Relaxed point defects in Ag2CdSnS4 (I-4)

Each is one defect in a periodic cell, named by the atoms that it adds and removes. Nearby atoms may have rearranged, and its site needn't be the most stable one. Unless it was free, the lattice is the bulk crystal's, which may come from another functional.

Cd in place of one Sn atom (Ag12Cd7S24Sn5, charge -2), loosely relaxed in r2SCAN:
48
Lattice="2.9402 -8.8206 -5.6963 2.9402 8.8206 -5.6963 8.8206 -2.9402 5.6963" pbc="T T T"
Ag 5.857 0.009 -11.324
Ag 5.9 -2.942 -8.541
Cd 8.787 -0.077 -8.546
S 7.333 -1.471 -7.16
S 4.437 1.483 -7.152
S 4.461 -4.484 -7.091
Sn 5.884 -5.871 -5.705
Ag 2.973 -2.915 -5.652
Ag 8.749 -2.932 -5.736
Cd 5.887 0.002 -5.698
Sn 11.71 -0.005 -5.706
Ag 2.98 2.884 -5.713
Sn 5.889 5.834 -5.698
Ag 8.832 2.905 -5.615
S 4.49 -7.267 -4.315
S 7.271 -4.482 -4.297
S 13.138 -4.487 -4.28
S 4.395 -1.445 -4.251
S 10.321 -1.428 -4.348
S 4.489 4.449 -4.311
S 7.377 1.436 -4.24
Ag 2.914 -5.858 -2.858
Cd 5.806 -2.904 -2.879
Cd 5.964 2.906 -2.887
Ag 8.798 5.875 -2.853
Ag 8.822 -5.871 -2.845
Cd 11.789 -2.859 -2.817
Ag 2.93 -0.04 -2.816
Ag 8.84 0.005 -2.836
Cd 11.77 2.915 -2.837
S 10.211 -10.228 -1.376
S 7.408 -7.425 -1.426
S 4.368 -4.379 -1.365
S 10.232 -4.342 -1.398
S 7.441 -1.57 -1.394
S 4.336 1.563 -1.405
S 1.501 -1.558 -1.325
S 10.251 1.533 -1.335
S 7.415 4.362 -1.35
Ag 5.898 0.012 -0.063
Sn 8.846 -2.946 0
Sn 8.83 2.955 -0.006
S 10.195 -7.403 1.326
S 4.376 -1.537 1.32
S 7.442 -4.34 1.393
S 10.219 -1.536 1.407
S 7.411 1.536 1.362
Cd 8.805 -0.001 2.848

Cd in place of one Sn atom (Ag12Cd7S24Sn5, charge -1, atomic moments summing to 0.8 μB), relaxed in r2SCAN:
48
Lattice="2.9402 -8.8206 -5.6963 2.9402 8.8206 -5.6963 8.8206 -2.9402 5.6963" pbc="T T T"
Ag 5.868 0.005 -11.333
Ag 5.903 -2.953 -8.556
Cd 8.794 -0.071 -8.543
S 7.32 -1.476 -7.158
S 4.465 -4.476 -7.084
S 4.45 1.482 -7.142
Sn 5.883 -5.875 -5.701
Ag 2.957 -2.923 -5.654
Ag 8.751 -2.93 -5.747
Cd 5.887 -0.01 -5.672
Sn 11.721 -0.011 -5.715
Ag 2.972 2.892 -5.725
Sn 5.886 5.847 -5.689
Ag 8.819 2.912 -5.636
S 4.486 -7.267 -4.305
S 7.276 -4.469 -4.302
S 13.149 -4.483 -4.279
S 4.389 -1.459 -4.251
S 10.312 -1.426 -4.348
S 4.486 4.438 -4.312
S 7.378 1.45 -4.242
Ag 2.9 -5.858 -2.87
Ag 8.814 -5.865 -2.851
Cd 5.809 -2.917 -2.862
Ag 8.841 0.017 -2.853
Cd 5.955 2.912 -2.859
Ag 8.806 5.873 -2.866
Cd 11.785 -2.867 -2.813
Ag 2.935 -0.039 -2.827
Cd 11.768 2.931 -2.84
S 10.216 -10.239 -1.377
S 7.409 -7.419 -1.417
S 4.355 -4.39 -1.359
S 10.235 -4.348 -1.396
S 7.446 -1.559 -1.405
S 4.333 1.553 -1.4
S 1.511 -1.552 -1.333
S 10.244 1.533 -1.347
S 7.426 4.369 -1.349
Ag 5.9 0.005 -0.062
Sn 8.851 -2.939 -0.003
Sn 8.824 2.95 0.011
S 10.197 -7.411 1.339
S 4.375 -1.534 1.329
S 7.441 -4.339 1.378
S 10.234 -1.53 1.404
S 7.406 1.531 1.371
Cd 8.809 -0.001 2.856

Sn in place of one S atom (Ag12Cd6S23Sn7, charge -2), loosely relaxed in r2SCAN:
48
Lattice="2.9402 -8.8206 -5.6963 2.9402 8.8206 -5.6963 8.8206 -2.9402 5.6963" pbc="T T T"
Ag 6.023 -2.769 -8.594
Ag 5.467 3.031 -8.368
S 4.613 -4.373 -7.214
S 7.382 -1.451 -6.946
S 4.338 1.325 -6.861
Sn 5.767 -5.984 -5.672
Ag 3.075 -2.995 -5.747
Sn 5.931 -0.051 -5.652
Ag 8.961 -2.935 -5.576
Ag 2.915 3.077 -5.587
S 7.354 -4.507 -4.424
S 4.535 4.58 -4.361
S 13.127 -4.488 -4.336
S 4.505 -1.436 -4.265
S 10.446 -1.365 -4.255
S 7.325 1.422 -4.318
Sn 4.025 -7.412 -4.115
Cd 5.935 -8.886 -2.978
Cd 5.923 -3.095 -2.922
Ag 3.005 0.074 -2.862
Cd 5.903 3.01 -2.915
Ag 8.749 -5.906 -2.842
Cd 11.776 -2.973 -2.806
Ag 8.81 -0.013 -2.83
Ag 8.981 5.823 -2.709
S 4.291 -4.447 -1.505
S 4.421 1.616 -1.464
S 10.277 -10.13 -1.421
S 7.391 -7.471 -1.394
S 10.214 -4.395 -1.371
S 7.386 -1.584 -1.429
S 1.567 -1.468 -1.435
S 10.215 1.557 -1.382
S 7.444 4.353 -1.386
Ag 11.589 5.725 -0.22
Ag 5.865 -5.897 -0.137
Sn 3.078 -2.871 -0.062
Ag 5.782 -0.009 -0.066
Sn 8.871 -8.747 0.013
Sn 8.814 -2.943 -0.031
Sn 8.754 2.894 0.035
S 7.371 -4.354 1.3
S 10.186 -7.234 1.38
S 4.547 -1.639 1.442
S 10.199 -1.535 1.363
S 7.341 1.468 1.377
Cd 8.775 -5.776 2.882
Cd 8.9 0.099 2.851

Sn in place of one S atom (Ag12Cd6S23Sn7, charge -1, atomic moments summing to 0.6 μB), loosely relaxed in r2SCAN:
48
Lattice="2.9402 -8.8206 -5.6963 2.9402 8.8206 -5.6963 8.8206 -2.9402 5.6963" pbc="T T T"
Ag 6.023 -2.767 -8.599
Ag 5.504 3.091 -8.247
S 4.605 -4.367 -7.222
S 7.388 -1.493 -6.928
S 4.393 1.28 -6.939
Ag 3.075 -2.98 -5.764
Sn 5.759 -5.942 -5.66
Ag 2.935 2.977 -5.655
Ag 8.977 -2.99 -5.566
Sn 5.937 -0.076 -5.648
S 7.327 -4.486 -4.382
S 13.136 -4.516 -4.375
S 4.499 4.526 -4.365
S 4.486 -1.428 -4.263
S 10.451 -1.373 -4.271
S 7.316 1.413 -4.327
Sn 3.991 -7.432 -4.15
Ag 8.771 -5.893 -2.867
Cd 5.937 -3.022 -2.898
Cd 11.769 -3.015 -2.853
Cd 5.883 2.97 -2.898
Ag 8.839 5.837 -2.859
Cd 5.894 -8.781 -2.811
Ag 8.811 -0.011 -2.844
Ag 3.007 0.08 -2.845
S 10.19 -10.145 -1.527
S 10.225 -4.393 -1.375
S 4.336 -4.35 -1.396
S 7.407 -1.553 -1.399
S 1.573 -1.496 -1.424
S 10.243 1.531 -1.406
S 4.387 1.619 -1.421
S 7.446 4.331 -1.409
S 7.478 -7.438 -1.331
Ag 11.535 5.758 -0.276
Ag 5.9 -5.892 -0.055
Ag 5.812 0.002 -0.057
Sn 8.916 -8.792 0.027
Sn 2.988 -2.885 -0.014
Sn 8.845 -2.931 -0.028
Sn 8.782 2.88 -0.017
S 7.419 -4.34 1.332
S 7.366 1.495 1.348
S 10.268 -7.297 1.383
S 4.395 -1.548 1.394
S 10.221 -1.53 1.38
Cd 8.812 -5.823 2.85
Cd 8.894 0.105 2.844

Sn in place of one Ag atom (Ag11Cd6S24Sn7, charge +3), relaxed in r2SCAN:
48
Lattice="2.9402 -8.8206 -5.6963 2.9402 8.8206 -5.6963 8.8206 -2.9402 5.6963" pbc="T T T"
Ag 5.845 -2.988 -8.539
Sn 5.882 2.932 -8.545
Cd 8.947 -0.115 -8.437
S 4.511 1.445 -7.155
S 4.405 -4.455 -7.066
S 7.285 -1.454 -7.096
Sn 11.754 -0.152 -5.756
Sn 5.917 -5.752 -5.75
Ag 8.848 -2.974 -5.679
Ag 2.96 -2.898 -5.669
Sn 6.015 -0.018 -5.659
Ag 2.938 8.791 -5.677
Sn 5.739 5.895 -5.612
S 4.458 -1.305 -4.35
S 7.315 -4.491 -4.271
S 13.188 -4.505 -4.322
S 10.304 -1.366 -4.289
S 7.307 1.475 -4.315
S 4.424 4.401 -4.293
S 4.453 -7.251 -4.229
Cd 11.667 -3.032 -2.977
Cd 5.936 -2.845 -2.973
Ag 2.925 0.058 -2.853
Ag 8.897 -5.873 -2.838
Ag 8.743 0.028 -2.8
Cd 5.866 2.924 -2.766
Cd 11.663 3.064 -2.762
S 4.293 -4.377 -1.453
S 10.291 -10.278 -1.412
S 7.512 -7.42 -1.365
S 10.263 -4.351 -1.36
S 1.556 -1.493 -1.388
S 7.367 -1.537 -1.382
S 10.215 1.53 -1.409
S 7.427 4.359 -1.387
S 4.286 1.517 -1.318
Ag 5.929 -5.915 -0.006
Sn 8.819 -2.929 -0.039
Ag 5.892 0.016 0.029
Ag 11.699 0.009 -0.005
Sn 8.813 2.933 -0.015
S 7.402 -4.354 1.316
S 4.357 -1.581 1.333
S 10.242 -1.546 1.338
S 10.273 -7.465 1.446
S 7.41 1.537 1.362
Ag 5.901 -2.958 2.839
Cd 8.834 -0.001 2.773

Sn in place of one Ag atom (Ag11Cd6S24Sn7, charge +2, atomic moments summing to 0.7 μB), relaxed in r2SCAN:
48
Lattice="2.9402 -8.8206 -5.6963 2.9402 8.8206 -5.6963 8.8206 -2.9402 5.6963" pbc="T T T"
Ag 5.903 -2.945 -8.556
Cd 8.848 -0.064 -8.475
Ag 5.85 2.95 -8.534
S 4.457 -4.449 -7.089
S 7.257 -1.42 -7.074
S 4.495 1.409 -7.081
Sn 5.935 -5.818 -5.769
Ag 2.953 -2.91 -5.681
Ag 8.802 -2.937 -5.694
Sn 5.875 -0.002 -5.677
Ag 2.95 2.892 -5.678
Ag 8.814 2.941 -5.688
Sn 11.702 0.052 -5.647
Sn 5.947 5.808 -5.644
S 4.501 -7.267 -4.307
S 7.277 -4.468 -4.308
S 13.123 -4.478 -4.291
S 4.458 -1.396 -4.304
S 10.332 -1.411 -4.322
S 7.304 1.4 -4.324
S 4.457 4.462 -4.32
Cd 5.887 -2.906 -2.851
Cd 5.885 2.913 -2.871
Cd 11.699 2.892 -2.909
Ag 8.801 -5.846 -2.844
Cd 11.697 -2.876 -2.769
Ag 2.953 0.028 -2.845
Ag 8.814 0.007 -2.839
Ag 8.818 5.856 -2.846
S 10.21 -10.175 -1.418
S 7.417 -7.396 -1.396
S 4.358 -4.359 -1.407
S 10.217 -4.365 -1.376
S 1.57 -1.586 -1.411
S 7.421 -1.523 -1.382
S 4.357 1.518 -1.376
S 10.246 1.512 -1.364
S 7.393 4.359 -1.392
Sn 8.765 2.895 -0.071
Sn 8.808 -2.947 -0.015
Ag 5.901 -0.016 0.008
S 10.25 -7.412 1.369
S 7.397 -4.341 1.376
S 10.228 -1.566 1.383
S 4.359 -1.529 1.387
S 7.388 1.561 1.386
Cd 8.887 0.056 2.755
Sn 8.824 -2.946 5.676

Sn in place of one Cd atom (Ag12Cd5S24Sn7, charge +2), loosely relaxed in r2SCAN:
48
Lattice="2.9402 -8.8206 -5.6963 2.9402 8.8206 -5.6963 8.8206 -2.9402 5.6963" pbc="T T T"
Ag 5.859 -2.886 -8.529
S 4.453 -4.455 -7.129
S 7.286 -1.361 -7.078
S 4.473 1.435 -7.095
Sn 5.849 -5.786 -5.704
Ag 8.81 -2.928 -5.717
Ag 14.682 -2.925 -5.681
Sn 5.792 -0.036 -5.727
Sn 11.747 0.001 -5.697
Ag 2.942 2.917 -5.671
Ag 8.852 2.947 -5.65
S 4.505 -7.283 -4.384
S 7.333 -4.483 -4.338
S 13.14 -4.468 -4.342
S 4.472 -1.431 -4.287
S 10.319 -1.416 -4.345
S 7.228 1.446 -4.243
S 4.543 4.434 -4.234
Cd 5.889 -8.77 -2.852
Ag 2.963 -5.903 -2.892
Ag 8.819 -5.877 -2.8
Cd 5.928 -2.965 -2.842
Cd 11.721 -2.929 -2.848
Ag 2.883 -0.065 -2.846
Ag 8.875 -0.02 -2.818
Sn 5.881 2.923 -2.848
S 4.387 1.58 -1.471
S 7.37 4.275 -1.461
S 10.189 -10.25 -1.375
S 7.394 -7.395 -1.356
S 4.368 -4.394 -1.389
S 10.229 -4.345 -1.368
S 7.426 -1.532 -1.385
S 10.275 1.524 -1.384
S 1.531 -1.56 -1.328
Ag 11.752 -5.885 0.012
Sn 3.036 -2.921 -0.041
Sn 8.826 -2.939 0.009
Ag 5.895 -0.012 -0.011
Sn 8.858 2.849 0.03
S 10.237 -7.439 1.375
S 7.419 -4.332 1.407
S 4.357 -1.503 1.382
S 10.229 -1.536 1.406
S 7.372 1.536 1.382
Cd 8.859 -5.876 2.813
Ag 5.869 -2.915 2.832
Cd 8.773 -0.035 2.85

Ag in place of one Cd atom (Ag25Cd11S48Sn12, charge -1), relaxed in r2SCAN:
96
Lattice="-8.8206 -8.8206 -5.6963 8.8206 -8.8206 -5.6963 5.8804 -5.8804 11.3925" pbc="T T T"
S 1.535 -16.108 -10.007
Ag -0.002 -14.703 -8.531
S 1.394 -13.156 -7.071
Sn 0.044 -17.63 -5.676
Ag -2.912 -14.686 -5.694
Ag 2.908 -14.721 -5.681
Sn -5.877 -11.761 -5.697
Sn -0.044 -11.781 -5.674
Sn 5.869 -11.768 -5.691
Ag -2.94 -8.827 -5.695
Ag 2.929 -8.827 -5.686
Ag 8.811 -8.82 -5.685
S 4.477 -19.047 -4.307
S 1.402 -16.232 -4.309
S -1.4 -13.186 -4.311
S 4.461 -13.167 -4.316
S -4.477 -10.36 -4.31
S 1.401 -10.366 -4.325
S 7.274 -10.359 -4.316
S -1.407 -7.289 -4.31
S 4.474 -7.292 -4.313
Ag 2.918 -17.63 -2.863
Ag -2.909 -11.788 -2.865
Ag 8.811 -11.765 -2.856
Cd 0.004 -8.843 -2.852
Ag -0.001 -14.717 -2.84
Cd 5.853 -14.71 -2.837
Ag 2.914 -11.78 -2.819
Cd -5.885 -8.832 -2.834
Cd 5.888 -8.812 -2.832
Ag -2.942 -5.877 -2.845
Ag 2.939 -5.884 -2.846
S 1.531 -19.169 -1.369
S 4.333 -16.109 -1.364
S -4.34 -13.297 -1.363
S 1.521 -13.303 -1.382
S 7.409 -13.301 -1.383
S 10.222 -10.252 -1.391
S -1.534 -10.237 -1.37
S 4.341 -10.223 -1.383
S -4.34 -7.417 -1.379
S 1.53 -7.422 -1.381
S 7.43 -7.43 -1.376
S -1.536 -4.347 -1.372
S 4.341 -4.344 -1.387
Ag -0.023 -17.614 -0.003
Ag 5.87 -17.636 0.005
Sn 2.922 -14.66 -0.014
Sn 8.821 -14.696 0
Ag 0.018 -11.793 -0.001
Ag 5.88 -11.756 0.007
Sn -2.939 -8.828 0.001
Sn 2.943 -8.82 0.005
Ag -0.001 -5.889 0.007
S 4.343 -19.182 1.389
S 1.547 -16.101 1.377
S 7.42 -16.103 1.378
S -1.549 -13.312 1.382
S 4.364 -13.299 1.392
S 10.213 -13.29 1.39
S 1.533 -10.217 1.39
S 7.414 -10.219 1.367
S -1.544 -7.416 1.39
S 4.352 -7.413 1.373
S 1.54 -4.351 1.379
Cd 2.944 -17.621 2.849
Ag 0.001 -14.708 2.839
Cd -2.94 -11.778 2.841
Cd 2.944 -11.771 2.837
Cd 8.807 -11.734 2.848
Cd 8.802 -17.642 2.864
Ag 5.893 -14.697 2.853
Ag 11.748 -14.691 2.86
Ag -0.005 -8.819 2.858
Ag 5.889 -8.805 2.862
Cd 2.961 -5.875 2.857
S 4.484 -16.219 4.306
S 10.35 -16.235 4.322
S 1.401 -13.169 4.318
S 7.291 -13.157 4.324
S 13.159 -13.164 4.326
S -1.414 -10.359 4.324
S 4.469 -10.362 4.317
S 1.408 -7.283 4.32
S 7.284 -7.292 4.316
Sn -0.002 -11.765 5.699
Sn 5.874 -11.761 5.701
Sn 11.753 -11.755 5.702
Ag 2.942 -8.825 5.706
Sn 5.892 -5.925 5.683
Ag 2.945 -2.947 5.7
S 1.395 -10.354 7.082
S 7.28 -10.363 7.085
S 4.451 -7.281 7.101
Cd 5.872 -8.814 8.542
S 7.411 -7.413 10.019
